Relaxed structures from a DFT study of gaseous SF4Br; name: bromotetrafluorosulfur

They can include metastable forms and fragments. An ion may have rearranged or come apart. Learned potentials proposed many of the starting structures.

The neutral form of SF4Br (1 Br, 4 F and 1 S atoms, doublet), relaxed in ωB97X-D3(BJ):
6
pbc="F F F"
S -0.262 -0.051 -0.157
F -0.69 -1.29 0.805
F -1.119 0.965 0.779
F 0.456 -1.095 -1.175
F 0.028 1.16 -1.201
Br 1.586 0.313 0.949

The cation of SF4Br (1 Br, 4 F and 1 S atoms, charge +1, singlet), relaxed in ωB97X-D3(BJ):
6
pbc="F F F"
S -0.851 -0.411 -0.259
F -1.961 -1.412 0
F -0.854 0.267 1.089
F 0.322 -1.343 -0.071
F 0.898 1.2 -0.753
Br 2.448 1.698 -0.006

The anion of SF4Br (1 Br, 4 F and 1 S atoms, charge -1, singlet), relaxed in ωB97X-D3(BJ):
6
pbc="F F F"
S 0.063 0.355 0.001
F -0.712 -0.954 0.386
F -1.021 0.498 -1.292
F -0.96 1.297 0.854
F 0.932 0.145 1.439
Br 1.698 -1.342 -1.388
